Relaxed structures from a DFT study of the Rh vacancy on Si-terminated MnP-type RhSi(001)

They can include metastable forms and reference structures, such as a clean host or a free molecule. Learned potentials proposed many of the starting structures, and made any amorphous part.

A slab (Rh71Si72), relaxed in r2SCAN with the first 60 atoms held:
143
Lattice="9.2694 -11.0889 0 9.2694 11.0889 0 0 0 24" pbc="T T F"
Si 6.952 -6.563 6.5
Si 10.042 -6.563 6.5
Si 3.862 -1.019 6.5
Si 6.952 -1.019 6.5
Si 10.042 -1.019 6.5
Si 13.132 -1.019 6.5
Si 16.221 -1.019 6.5
Si 3.862 4.526 6.5
Si 6.952 4.525 6.5
Si 10.042 4.525 6.5
Si 13.132 4.525 6.5
Si 10.042 10.07 6.5
Rh 8.497 -8.305 7.429
Rh 11.587 -8.305 7.429
Rh 2.317 -2.761 7.429
Rh 5.407 -2.761 7.429
Rh 8.497 -2.761 7.429
Rh 11.587 -2.761 7.429
Rh 14.677 -2.761 7.429
Rh 5.407 2.784 7.429
Rh 8.497 2.784 7.429
Rh 11.587 2.784 7.429
Rh 14.677 2.784 7.429
Rh 8.497 8.328 7.429
Rh 5.407 -5.533 8.035
Rh 8.497 -5.533 8.035
Rh 11.587 -5.533 8.035
Rh 2.317 0.011 8.035
Rh 5.407 0.011 8.035
Rh 8.497 0.011 8.035
Rh 11.587 0.012 8.035
Rh 14.677 0.011 8.035
Rh 17.766 0.011 8.035
Rh 5.407 5.556 8.035
Rh 8.497 5.556 8.035
Rh 11.587 5.556 8.035
Si 10.042 -9.336 8.964
Si 3.862 -3.791 8.964
Si 6.952 -3.791 8.964
Si 10.042 -3.791 8.964
Si 13.132 -3.791 8.964
Si 3.862 1.753 8.964
Si 6.952 1.753 8.964
Si 10.042 1.753 8.964
Si 13.132 1.753 8.964
Si 16.221 1.753 8.964
Si 6.952 7.298 8.964
Si 10.042 7.298 8.964
Si 8.497 -7.298 9.689
Si 11.587 -7.298 9.689
Si 2.317 -1.753 9.689
Si 5.407 -1.753 9.689
Si 8.497 -1.753 9.689
Si 11.587 -1.753 9.689
Si 14.677 -1.753 9.689
Si 5.407 3.791 9.689
Si 8.497 3.791 9.689
Si 11.587 3.791 9.689
Si 14.677 3.791 9.689
Si 8.497 9.336 9.689
Rh 13.182 -5.568 10.628
Rh 10.042 -5.541 10.629
Rh 10.025 -0.052 10.625
Rh 0.792 -0.007 10.603
Rh 3.875 -0.02 10.604
Rh 6.95 -0.046 10.617
Rh 13.117 -0.032 10.616
Rh 16.228 -0.004 10.643
Rh 6.977 5.516 10.625
Rh 10.02 5.515 10.61
Rh 13.104 5.506 10.616
Rh 6.911 -5.582 10.672
Rh 10.081 -8.31 11.174
Rh 3.844 -2.806 11.189
Rh 6.898 -2.832 11.169
Rh 10.027 -2.82 11.24
Rh 13.188 -2.794 11.171
Rh 3.892 2.749 11.182
Rh 6.971 2.718 11.179
Rh 10.019 2.714 11.172
Rh 13.073 2.723 11.167
Rh 6.981 8.306 11.195
Rh 10.038 8.311 11.194
Rh 16.218 2.756 11.263
Si 8.566 -10.03 12.112
Si 11.663 -4.484 12.116
Si 5.394 1.016 12.13
Si 14.65 1.067 12.121
Si 11.548 6.584 12.133
Si 5.362 -4.578 12.188
Si 8.432 -4.56 12.156
Si 14.725 -4.502 12.155
Si 2.335 1.03 12.191
Si 8.499 0.968 12.169
Si 11.541 0.972 12.163
Si 8.506 6.605 12.156
Si 10.151 -6.508 12.773
Si 6.883 -1.093 12.801
Si 13.187 -1.012 12.82
Si 6.968 4.448 12.841
Si 9.986 4.46 12.818
Si 12.922 4.465 12.796
Si 0.941 -0.95 12.907
Si 3.667 -0.997 12.905
Si 16.225 -1.005 12.864
Si 3.94 4.506 12.87
Si 10.026 -1.222 12.975
Si 6.964 -6.723 13.134
Rh 8.8 -8.244 13.748
Rh 2.489 2.863 13.739
Rh 11.521 8.334 13.715
Rh 5.181 -2.803 13.802
Rh 8.132 -2.827 13.779
Rh 11.977 -2.768 13.777
Rh 14.864 -2.734 13.772
Rh 5.465 2.736 13.776
Rh 8.456 2.746 13.789
Rh 11.388 2.74 13.77
Rh 14.292 2.785 13.791
Rh 8.567 8.37 13.812
Rh 17.746 0.022 14.177
Rh 5.138 -5.63 14.327
Rh 5.422 -0.056 14.294
Rh 8.437 -0.064 14.324
Rh 11.568 -0.048 14.325
Rh 14.604 0.081 14.31
Rh 5.494 5.545 14.332
Rh 8.504 5.544 14.31
Rh 11.459 5.543 14.343
Rh 8.694 -5.511 14.432
Rh 11.69 -5.477 14.385
Si 10.083 -3.574 14.641
Si 16.226 1.859 14.615
Si 3.626 1.246 14.772
Si 6.767 -4.176 14.993
Si 3.706 -3.943 15.212
Si 13.35 -3.901 15.231
Si 9.98 1.499 15.174
Si 6.936 1.562 15.155
Si 12.958 1.61 15.238
Si 7.029 7.172 15.169
Si 10.019 7.171 15.209
Si 10.246 -7.197 15.268

A slab (Rh71Si72), relaxed in r2SCAN with the first 60 atoms held:
143
Lattice="9.2694 -11.0889 0 9.2694 11.0889 0 0 0 24" pbc="T T F"
Si 6.952 -6.563 6.5
Si 10.042 -6.563 6.5
Si 3.862 -1.019 6.5
Si 6.952 -1.019 6.5
Si 10.042 -1.019 6.5
Si 13.132 -1.019 6.5
Si 16.221 -1.019 6.5
Si 3.862 4.526 6.5
Si 6.952 4.525 6.5
Si 10.042 4.525 6.5
Si 13.132 4.525 6.5
Si 10.042 10.07 6.5
Rh 8.497 -8.305 7.429
Rh 11.587 -8.305 7.429
Rh 2.317 -2.761 7.429
Rh 5.407 -2.761 7.429
Rh 8.497 -2.761 7.429
Rh 11.587 -2.761 7.429
Rh 14.677 -2.761 7.429
Rh 5.407 2.784 7.429
Rh 8.497 2.784 7.429
Rh 11.587 2.784 7.429
Rh 14.677 2.784 7.429
Rh 8.497 8.328 7.429
Rh 5.407 -5.533 8.035
Rh 8.497 -5.533 8.035
Rh 11.587 -5.533 8.035
Rh 2.317 0.011 8.035
Rh 5.407 0.011 8.035
Rh 8.497 0.011 8.035
Rh 11.587 0.012 8.035
Rh 14.677 0.011 8.035
Rh 17.766 0.011 8.035
Rh 5.407 5.556 8.035
Rh 8.497 5.556 8.035
Rh 11.587 5.556 8.035
Si 10.042 -9.336 8.964
Si 3.862 -3.791 8.964
Si 6.952 -3.791 8.964
Si 10.042 -3.791 8.964
Si 13.132 -3.791 8.964
Si 3.862 1.753 8.964
Si 6.952 1.753 8.964
Si 10.042 1.753 8.964
Si 13.132 1.753 8.964
Si 16.221 1.753 8.964
Si 6.952 7.298 8.964
Si 10.042 7.298 8.964
Si 8.497 -7.298 9.689
Si 11.587 -7.298 9.689
Si 2.317 -1.753 9.689
Si 5.407 -1.753 9.689
Si 8.497 -1.753 9.689
Si 11.587 -1.753 9.689
Si 14.677 -1.753 9.689
Si 5.407 3.791 9.689
Si 8.497 3.791 9.689
Si 11.587 3.791 9.689
Si 14.677 3.791 9.689
Si 8.497 9.336 9.689
Rh 10.058 -5.583 10.627
Rh 13.151 -5.576 10.61
Rh 6.974 -0.034 10.641
Rh 10.043 -0.03 10.614
Rh 13.122 -0.015 10.616
Rh 6.92 5.517 10.627
Rh 9.972 5.543 10.604
Rh 13.155 5.524 10.614
Rh 6.98 -5.57 10.679
Rh 0.745 -0.025 10.689
Rh 3.908 -0.044 10.679
Rh 16.191 0.007 10.664
Rh 10.051 -8.349 11.161
Rh 3.895 -2.817 11.203
Rh 6.988 -2.817 11.164
Rh 10.055 -2.822 11.184
Rh 13.117 -2.793 11.18
Rh 16.183 -2.773 11.182
Rh 3.928 2.729 11.159
Rh 6.956 2.732 11.206
Rh 10.017 2.762 11.181
Rh 13.083 2.768 11.181
Rh 16.2 2.784 11.298
Rh 10.049 8.319 11.278
Si 2.342 1.064 12.039
Si 11.557 6.625 12.016
Si 11.62 -4.51 12.137
Si 11.565 1.058 12.135
Si 14.619 1.111 12.137
Si 8.433 6.611 12.109
Si 8.478 -10.013 12.155
Si 5.433 -4.576 12.152
Si 8.523 -4.589 12.188
Si 14.666 -4.493 12.15
Si 5.453 0.995 12.194
Si 8.515 1.035 12.155
Si 10.224 -6.635 12.811
Si 10.068 -1.08 12.826
Si 13.094 -1.02 12.834
Si 3.958 4.463 12.82
Si 9.958 4.542 12.837
Si 12.927 4.543 12.813
Si 3.982 -1.15 12.881
Si 7.066 -1.103 12.857
Si 16.087 -1.022 12.877
Si 6.905 4.456 12.897
Si 10.04 10.08 12.978
Si 6.95 -6.716 13.248
Rh 5.615 -2.798 13.719
Rh 2.512 2.734 13.666
Rh 11.401 2.849 13.736
Rh 8.263 8.37 13.744
Rh 8.642 -2.826 13.81
Rh 11.619 -2.739 13.769
Rh 14.55 -2.717 13.763
Rh 5.437 2.725 13.829
Rh 8.486 2.793 13.8
Rh 14.285 2.875 13.81
Rh 8.927 -8.35 13.863
Si 10.484 7.93 14.134
Rh 8.398 5.629 14.236
Rh 11.453 5.812 14.212
Rh 11.726 -5.538 14.306
Rh 5.08 -5.444 14.323
Rh 8.578 -0.005 14.325
Rh 11.555 0.048 14.308
Rh 14.542 0.149 14.303
Rh 17.607 0.081 14.305
Rh 5.38 5.588 14.335
Rh 8.812 -5.603 14.368
Rh 5.528 -0.044 14.378
Rh 2.519 -1.163 14.627
Si 16.202 1.972 14.643
Si 1.208 1.017 14.698
Si 7.015 -4.281 14.828
Si 3.608 -3.377 14.771
Si 3.619 1.121 14.877
Si 10.215 -3.924 15.217
Si 7.005 1.586 15.16
Si 10.026 1.641 15.233
Si 6.866 7.227 15.16
Si 13.131 -3.892 15.256
Si 12.917 1.701 15.26

A slab (Rh71Si72), relaxed in r2SCAN with the first 60 atoms held:
143
Lattice="9.2694 -11.0889 0 9.2694 11.0889 0 0 0 24" pbc="T T F"
Si 6.952 -6.563 6.5
Si 10.042 -6.563 6.5
Si 3.862 -1.019 6.5
Si 6.952 -1.019 6.5
Si 10.042 -1.019 6.5
Si 13.132 -1.019 6.5
Si 16.221 -1.019 6.5
Si 3.862 4.526 6.5
Si 6.952 4.525 6.5
Si 10.042 4.525 6.5
Si 13.132 4.525 6.5
Si 10.042 10.07 6.5
Rh 8.497 -8.305 7.429
Rh 11.587 -8.305 7.429
Rh 2.317 -2.761 7.429
Rh 5.407 -2.761 7.429
Rh 8.497 -2.761 7.429
Rh 11.587 -2.761 7.429
Rh 14.677 -2.761 7.429
Rh 5.407 2.784 7.429
Rh 8.497 2.784 7.429
Rh 11.587 2.784 7.429
Rh 14.677 2.784 7.429
Rh 8.497 8.328 7.429
Rh 5.407 -5.533 8.035
Rh 8.497 -5.533 8.035
Rh 11.587 -5.533 8.035
Rh 2.317 0.011 8.035
Rh 5.407 0.011 8.035
Rh 8.497 0.011 8.035
Rh 11.587 0.012 8.035
Rh 14.677 0.011 8.035
Rh 17.766 0.011 8.035
Rh 5.407 5.556 8.035
Rh 8.497 5.556 8.035
Rh 11.587 5.556 8.035
Si 10.042 -9.336 8.964
Si 3.862 -3.791 8.964
Si 6.952 -3.791 8.964
Si 10.042 -3.791 8.964
Si 13.132 -3.791 8.964
Si 3.862 1.753 8.964
Si 6.952 1.753 8.964
Si 10.042 1.753 8.964
Si 13.132 1.753 8.964
Si 16.221 1.753 8.964
Si 6.952 7.298 8.964
Si 10.042 7.298 8.964
Si 8.497 -7.298 9.689
Si 11.587 -7.298 9.689
Si 2.317 -1.753 9.689
Si 5.407 -1.753 9.689
Si 8.497 -1.753 9.689
Si 11.587 -1.753 9.689
Si 14.677 -1.753 9.689
Si 5.407 3.791 9.689
Si 8.497 3.791 9.689
Si 11.587 3.791 9.689
Si 14.677 3.791 9.689
Si 8.497 9.336 9.689
Rh 6.965 -5.585 10.613
Rh 10.057 -5.581 10.617
Rh 13.114 -5.573 10.629
Rh 0.821 -0.044 10.645
Rh 3.89 -0.035 10.63
Rh 6.96 -0.026 10.611
Rh 10.011 -0.019 10.622
Rh 16.212 -0.035 10.604
Rh 6.908 5.534 10.603
Rh 13.152 5.494 10.644
Rh 13.09 -0.001 10.667
Rh 10.051 5.546 10.673
Rh 7.014 -8.368 11.168
Rh 10.071 -8.378 11.178
Rh 3.896 -2.825 11.174
Rh 6.96 -2.822 11.177
Rh 10.031 -2.8 11.188
Rh 13.109 -2.78 11.198
Rh 16.178 -2.783 11.195
Rh 3.863 2.725 11.2
Rh 6.932 2.766 11.181
Rh 9.983 2.792 11.185
Rh 10.079 8.293 11.239
Rh 13.113 2.739 11.257
Si 8.464 6.687 12.033
Si 8.532 -10.155 12.137
Si 8.521 -4.528 12.14
Si 14.653 -4.495 12.141
Si 5.436 1.044 12.149
Si 8.479 1.073 12.149
Si 11.505 1.09 12.128
Si 14.687 1.055 12.122
Si 5.421 -4.572 12.165
Si 11.576 -4.504 12.152
Si 2.345 0.976 12.189
Si 11.64 6.52 12.157
Si 10.068 -6.652 12.844
Si 7.081 -6.609 12.808
Si 3.986 -1.071 12.829
Si 6.995 -1.067 12.812
Si 16.102 -1.024 12.777
Si 9.993 -1.036 12.851
Si 13.075 -1.029 12.918
Si 3.805 4.458 12.857
Si 6.942 4.587 12.871
Si 13.198 4.309 13.031
Si 9.812 4.698 13.032
Si 10.117 9.958 12.955
Rh 8.31 2.859 13.712
Rh 8.68 -8.439 13.753
Rh 2.569 -2.786 13.775
Rh 5.543 -2.783 13.773
Rh 8.5 -2.771 13.771
Rh 11.486 -2.728 13.773
Rh 14.588 -2.708 13.759
Rh 2.362 2.722 13.829
Rh 5.395 2.797 13.792
Rh 15.067 2.764 13.795
Rh 11.182 2.876 13.787
Rh 5.262 5.568 14.234
Rh 5.545 -5.581 14.324
Rh 8.55 -5.569 14.334
Rh 11.537 -5.529 14.322
Rh 5.508 -0.002 14.324
Rh 8.454 0.027 14.327
Rh 11.473 0.126 14.298
Rh 14.673 0.081 14.331
Rh 11.705 5.575 14.328
Rh 8.051 6.273 14.257
Rh 17.652 -0.332 14.358
Rh 2.472 -0.064 14.371
Si 13.098 1.915 14.52
Si 10.017 7.247 14.606
Si 7.499 8.532 14.676
Si 10.039 -9.746 15.054
Si 13.092 -3.891 15.106
Si 4.042 -3.984 15.159
Si 7.028 -3.956 15.204
Si 10.023 -3.925 15.193
Si 16.422 1.521 15.186
Si 3.949 1.577 15.158
Si 6.943 1.649 15.224
Si 9.833 1.692 15.213

A slab (Rh71Si72), relaxed in r2SCAN with the first 60 atoms held:
143
Lattice="9.2694 -11.0889 0 9.2694 11.0889 0 0 0 24" pbc="T T F"
Si 6.952 -6.563 6.5
Si 10.042 -6.563 6.5
Si 3.862 -1.019 6.5
Si 6.952 -1.019 6.5
Si 10.042 -1.019 6.5
Si 13.132 -1.019 6.5
Si 16.221 -1.019 6.5
Si 3.862 4.526 6.5
Si 6.952 4.525 6.5
Si 10.042 4.525 6.5
Si 13.132 4.525 6.5
Si 10.042 10.07 6.5
Rh 8.497 -8.305 7.429
Rh 11.587 -8.305 7.429
Rh 2.317 -2.761 7.429
Rh 5.407 -2.761 7.429
Rh 8.497 -2.761 7.429
Rh 11.587 -2.761 7.429
Rh 14.677 -2.761 7.429
Rh 5.407 2.784 7.429
Rh 8.497 2.784 7.429
Rh 11.587 2.784 7.429
Rh 14.677 2.784 7.429
Rh 8.497 8.328 7.429
Rh 5.407 -5.533 8.035
Rh 8.497 -5.533 8.035
Rh 11.587 -5.533 8.035
Rh 2.317 0.011 8.035
Rh 5.407 0.011 8.035
Rh 8.497 0.011 8.035
Rh 11.587 0.012 8.035
Rh 14.677 0.011 8.035
Rh 17.766 0.011 8.035
Rh 5.407 5.556 8.035
Rh 8.497 5.556 8.035
Rh 11.587 5.556 8.035
Si 10.042 -9.336 8.964
Si 3.862 -3.791 8.964
Si 6.952 -3.791 8.964
Si 10.042 -3.791 8.964
Si 13.132 -3.791 8.964
Si 3.862 1.753 8.964
Si 6.952 1.753 8.964
Si 10.042 1.753 8.964
Si 13.132 1.753 8.964
Si 16.221 1.753 8.964
Si 6.952 7.298 8.964
Si 10.042 7.298 8.964
Si 8.497 -7.298 9.689
Si 11.587 -7.298 9.689
Si 2.317 -1.753 9.689
Si 5.407 -1.753 9.689
Si 8.497 -1.753 9.689
Si 11.587 -1.753 9.689
Si 14.677 -1.753 9.689
Si 5.407 3.791 9.689
Si 8.497 3.791 9.689
Si 11.587 3.791 9.689
Si 14.677 3.791 9.689
Si 8.497 9.336 9.689
Rh 10.064 -5.567 10.6
Rh 13.175 -5.571 10.629
Rh 6.954 -0.055 10.637
Rh 0.783 -0.011 10.604
Rh 3.9 -0.024 10.611
Rh 10.023 -0.038 10.609
Rh 13.128 -0.025 10.615
Rh 16.202 -0.005 10.649
Rh 6.962 5.517 10.631
Rh 10.012 5.52 10.611
Rh 13.098 5.513 10.621
Rh 6.935 -5.564 10.684
Rh 10.079 -8.327 11.168
Rh 3.819 -2.797 11.178
Rh 6.931 -2.833 11.241
Rh 10.076 -2.813 11.17
Rh 13.168 -2.798 11.178
Rh 3.904 2.737 11.176
Rh 6.961 2.716 11.184
Rh 10.013 2.728 11.171
Rh 13.086 2.749 11.182
Rh 6.956 8.305 11.206
Rh 10.018 8.31 11.184
Rh 16.213 2.762 11.259
Si 8.546 -10.046 12.104
Si 8.519 -4.555 12.129
Si 5.352 -4.541 12.147
Si 11.641 -4.507 12.122
Si 11.566 1.03 12.133
Si 14.633 1.085 12.137
Si 11.54 6.585 12.14
Si 14.705 -4.504 12.161
Si 2.34 1.021 12.168
Si 5.424 0.973 12.159
Si 8.474 0.979 12.166
Si 8.49 6.601 12.158
Si 10.148 -6.533 12.764
Si 10.097 -1.061 12.802
Si 13.13 -1.034 12.83
Si 9.978 4.486 12.816
Si 12.986 4.52 12.838
Si 0.89 -0.952 12.89
Si 3.613 -0.98 12.915
Si 16.163 -1.014 12.876
Si 6.94 4.448 12.854
Si 3.933 4.481 12.853
Si 6.971 -1.258 12.986
Si 6.986 -6.736 13.121
Rh 8.789 -8.273 13.738
Rh 2.487 2.834 13.726
Rh 11.395 8.329 13.717
Rh 5.001 -2.756 13.777
Rh 8.827 -2.824 13.774
Rh 11.777 -2.78 13.752
Rh 14.719 -2.728 13.792
Rh 5.462 2.728 13.79
Rh 8.468 2.758 13.788
Rh 11.384 2.771 13.756
Rh 14.308 2.823 13.819
Rh 8.475 8.362 13.813
Rh 17.703 0.005 14.174
Rh 5.282 -5.505 14.303
Rh 5.442 -0.057 14.315
Rh 8.534 -0.055 14.32
Rh 11.547 -0.015 14.317
Rh 14.552 0.103 14.309
Rh 8.471 5.539 14.317
Rh 11.469 5.539 14.346
Rh 5.434 5.553 14.34
Rh 8.711 -5.521 14.386
Rh 11.667 -5.542 14.407
Si 6.906 -3.769 14.517
Si 16.217 1.849 14.63
Si 3.615 1.212 14.745
Si 6.978 1.53 15.12
Si 6.975 7.159 15.146
Si 3.643 -3.93 15.207
Si 13.223 -3.912 15.214
Si 10.271 -3.808 15.229
Si 10.013 1.573 15.223
Si 12.916 1.653 15.23
Si 9.972 7.155 15.207
Si 10.229 -7.298 15.273

A slab (Rh71Si72), relaxed in r2SCAN with the first 60 atoms held:
143
Lattice="9.2694 -11.0889 0 9.2694 11.0889 0 0 0 24" pbc="T T F"
Si 6.952 -6.563 6.5
Si 10.042 -6.563 6.5
Si 3.862 -1.019 6.5
Si 6.952 -1.019 6.5
Si 10.042 -1.019 6.5
Si 13.132 -1.019 6.5
Si 16.221 -1.019 6.5
Si 3.862 4.526 6.5
Si 6.952 4.525 6.5
Si 10.042 4.525 6.5
Si 13.132 4.525 6.5
Si 10.042 10.07 6.5
Rh 8.497 -8.305 7.429
Rh 11.587 -8.305 7.429
Rh 2.317 -2.761 7.429
Rh 5.407 -2.761 7.429
Rh 8.497 -2.761 7.429
Rh 11.587 -2.761 7.429
Rh 14.677 -2.761 7.429
Rh 5.407 2.784 7.429
Rh 8.497 2.784 7.429
Rh 11.587 2.784 7.429
Rh 14.677 2.784 7.429
Rh 8.497 8.328 7.429
Rh 5.407 -5.533 8.035
Rh 8.497 -5.533 8.035
Rh 11.587 -5.533 8.035
Rh 2.317 0.011 8.035
Rh 5.407 0.011 8.035
Rh 8.497 0.011 8.035
Rh 11.587 0.012 8.035
Rh 14.677 0.011 8.035
Rh 17.766 0.011 8.035
Rh 5.407 5.556 8.035
Rh 8.497 5.556 8.035
Rh 11.587 5.556 8.035
Si 10.042 -9.336 8.964
Si 3.862 -3.791 8.964
Si 6.952 -3.791 8.964
Si 10.042 -3.791 8.964
Si 13.132 -3.791 8.964
Si 3.862 1.753 8.964
Si 6.952 1.753 8.964
Si 10.042 1.753 8.964
Si 13.132 1.753 8.964
Si 16.221 1.753 8.964
Si 6.952 7.298 8.964
Si 10.042 7.298 8.964
Si 8.497 -7.298 9.689
Si 11.587 -7.298 9.689
Si 2.317 -1.753 9.689
Si 5.407 -1.753 9.689
Si 8.497 -1.753 9.689
Si 11.587 -1.753 9.689
Si 14.677 -1.753 9.689
Si 5.407 3.791 9.689
Si 8.497 3.791 9.689
Si 11.587 3.791 9.689
Si 14.677 3.791 9.689
Si 8.497 9.336 9.689
Rh 6.963 -5.592 10.64
Rh 10.04 -5.577 10.629
Rh 13.138 -5.571 10.606
Rh 0.753 -0.031 10.627
Rh 3.908 -0.023 10.638
Rh 6.967 -0.036 10.623
Rh 10.026 -0.027 10.618
Rh 13.103 -0.024 10.614
Rh 6.937 5.52 10.625
Rh 13.15 5.518 10.618
Rh 16.205 -0.012 10.653
Rh 10.019 5.553 10.655
Rh 10.062 -8.352 11.163
Rh 3.924 -2.794 11.16
Rh 6.969 -2.832 11.183
Rh 10.035 -2.818 11.188
Rh 13.114 -2.799 11.182
Rh 16.18 -2.784 11.187
Rh 3.904 2.735 11.156
Rh 6.952 2.739 11.2
Rh 10.018 2.769 11.189
Rh 13.084 2.753 11.175
Rh 16.238 2.728 11.253
Rh 10.04 8.314 11.268
Si 8.532 -10.081 12.14
Si 11.598 -4.52 12.142
Si 14.664 -4.501 12.145
Si 2.311 0.982 12.104
Si 11.552 1.05 12.142
Si 14.614 1.066 12.12
Si 8.447 6.62 12.137
Si 11.611 6.602 12.113
Si 5.44 -4.567 12.172
Si 8.488 -4.583 12.184
Si 5.443 1.03 12.153
Si 8.5 1.046 12.151
Si 10.12 -6.6 12.839
Si 7.015 -1.103 12.827
Si 10.03 -1.074 12.835
Si 13.069 -1.03 12.838
Si 3.927 4.49 12.802
Si 13.042 4.532 12.831
Si 3.905 -1.005 12.857
Si 16.093 -1.024 12.852
Si 6.904 4.48 12.865
Si 10.007 4.551 12.893
Si 6.998 -6.779 13.029
Si 0.975 -1.08 13.033
Rh 2.663 -2.748 13.703
Rh 2.515 2.761 13.653
Rh 8.94 -8.406 13.828
Rh 5.546 -2.787 13.792
Rh 8.543 -2.803 13.805
Rh 11.564 -2.76 13.782
Rh 14.508 -2.733 13.766
Rh 5.428 2.743 13.813
Rh 8.461 2.813 13.797
Rh 11.42 2.816 13.765
Rh 14.331 2.792 13.78
Rh 8.158 8.364 13.821
Rh 5.378 -5.6 14.323
Rh 11.656 -5.569 14.319
Rh 5.5 -0.026 14.323
Rh 8.505 0.003 14.317
Rh 11.531 0.011 14.318
Rh 17.715 -0.014 14.278
Rh 14.584 0.083 14.305
Rh 5.36 5.555 14.327
Rh 8.399 5.625 14.302
Rh 11.602 5.64 14.35
Rh 8.586 -5.609 14.364
Si 1.243 1.031 14.643
Si 16.24 1.884 14.612
Si 10.041 7.389 14.601
Si 3.706 1.274 14.915
Si 6.979 -4.064 15.103
Si 10.103 -3.989 15.133
Si 4 -3.943 15.244
Si 13.103 -3.934 15.218
Si 6.979 1.612 15.175
Si 10.007 1.619 15.187
Si 12.953 1.641 15.226
Si 6.775 7.19 15.211

A slab (Rh71Si72), relaxed in r2SCAN with the first 60 atoms held:
143
Lattice="9.2694 -11.0889 0 9.2694 11.0889 0 0 0 24" pbc="T T F"
Si 6.952 -6.563 6.5
Si 10.042 -6.563 6.5
Si 3.862 -1.019 6.5
Si 6.952 -1.019 6.5
Si 10.042 -1.019 6.5
Si 13.132 -1.019 6.5
Si 16.221 -1.019 6.5
Si 3.862 4.526 6.5
Si 6.952 4.525 6.5
Si 10.042 4.525 6.5
Si 13.132 4.525 6.5
Si 10.042 10.07 6.5
Rh 8.497 -8.305 7.429
Rh 11.587 -8.305 7.429
Rh 2.317 -2.761 7.429
Rh 5.407 -2.761 7.429
Rh 8.497 -2.761 7.429
Rh 11.587 -2.761 7.429
Rh 14.677 -2.761 7.429
Rh 5.407 2.784 7.429
Rh 8.497 2.784 7.429
Rh 11.587 2.784 7.429
Rh 14.677 2.784 7.429
Rh 8.497 8.328 7.429
Rh 5.407 -5.533 8.035
Rh 8.497 -5.533 8.035
Rh 11.587 -5.533 8.035
Rh 2.317 0.011 8.035
Rh 5.407 0.011 8.035
Rh 8.497 0.011 8.035
Rh 11.587 0.012 8.035
Rh 14.677 0.011 8.035
Rh 17.766 0.011 8.035
Rh 5.407 5.556 8.035
Rh 8.497 5.556 8.035
Rh 11.587 5.556 8.035
Si 10.042 -9.336 8.964
Si 3.862 -3.791 8.964
Si 6.952 -3.791 8.964
Si 10.042 -3.791 8.964
Si 13.132 -3.791 8.964
Si 3.862 1.753 8.964
Si 6.952 1.753 8.964
Si 10.042 1.753 8.964
Si 13.132 1.753 8.964
Si 16.221 1.753 8.964
Si 6.952 7.298 8.964
Si 10.042 7.298 8.964
Si 8.497 -7.298 9.689
Si 11.587 -7.298 9.689
Si 2.317 -1.753 9.689
Si 5.407 -1.753 9.689
Si 8.497 -1.753 9.689
Si 11.587 -1.753 9.689
Si 14.677 -1.753 9.689
Si 5.407 3.791 9.689
Si 8.497 3.791 9.689
Si 11.587 3.791 9.689
Si 14.677 3.791 9.689
Si 8.497 9.336 9.689
Rh 6.969 -5.596 10.626
Rh 10.044 -5.591 10.617
Rh 13.119 -5.565 10.604
Rh 3.89 -0.039 10.615
Rh 6.974 -0.03 10.61
Rh 10.017 -0.028 10.626
Rh 13.082 -0.023 10.628
Rh 16.221 0.003 10.629
Rh 6.932 5.538 10.603
Rh 10.035 5.541 10.643
Rh 13.146 5.512 10.615
Rh 0.814 -0.037 10.672
Rh 10.096 -8.377 11.169
Rh 3.92 -2.822 11.167
Rh 6.975 -2.831 11.172
Rh 10.023 -2.826 11.179
Rh 13.102 -2.795 11.182
Rh 16.182 -2.766 11.174
Rh 3.881 2.739 11.189
Rh 16.236 2.724 11.24
Rh 6.956 2.766 11.194
Rh 10.012 2.761 11.195
Rh 13.075 2.75 11.171
Rh 10.046 8.301 11.263
Si 11.6 -4.529 12.13
Si 5.445 1.039 12.133
Si 14.601 1.06 12.116
Si 8.428 6.604 12.111
Si 11.613 6.611 12.121
Si 8.563 -10.104 12.156
Si 5.452 -4.573 12.163
Si 8.495 -4.576 12.169
Si 14.659 -4.514 12.191
Si 2.364 0.967 12.187
Si 11.539 1.042 12.154
Si 8.488 1.061 12.156
Si 10.113 -6.637 12.801
Si 4.072 -1.079 12.795
Si 7.008 -1.085 12.818
Si 10.026 -1.097 12.841
Si 16.113 -0.964 12.773
Si 13.076 4.533 12.819
Si 13.054 -1.039 12.87
Si 4.058 4.548 12.904
Si 10.039 4.539 12.865
Si 6.784 4.594 12.907
Si 6.968 -6.766 12.976
Si 10.031 9.91 13.134
Rh 14.505 -2.682 13.739
Rh 5.474 2.789 13.715
Rh 8.194 8.39 13.748
Rh 8.863 -8.371 13.779
Rh 2.702 -2.76 13.79
Rh 5.606 -2.805 13.769
Rh 8.538 -2.799 13.789
Rh 11.529 -2.808 13.776
Rh 2.545 2.741 13.802
Rh 8.426 2.825 13.812
Rh 11.4 2.81 13.771
Rh 14.286 2.776 13.777
Rh 8.518 5.567 14.176
Rh 5.425 -5.592 14.325
Rh 8.559 -5.609 14.324
Rh 11.573 -5.6 14.294
Rh 2.588 -0.085 14.327
Rh 5.535 -0.002 14.342
Rh 8.489 0 14.31
Rh 11.5 0.001 14.332
Rh 11.659 5.626 14.31
Rh 17.57 0.034 14.432
Rh 14.574 0.067 14.385
Si 16.181 1.971 14.641
Si 10.038 7.404 14.615
Si 13.369 -4.299 14.772
Si 10.228 -9.72 14.992
Si 7.014 -4.046 15.173
Si 10.06 -3.983 15.155
Si 4.036 -3.934 15.239
Si 4.019 1.601 15.214
Si 6.974 1.626 15.209
Si 9.965 1.628 15.168
Si 12.914 1.643 15.231
Si 16.017 -1.652 15.269
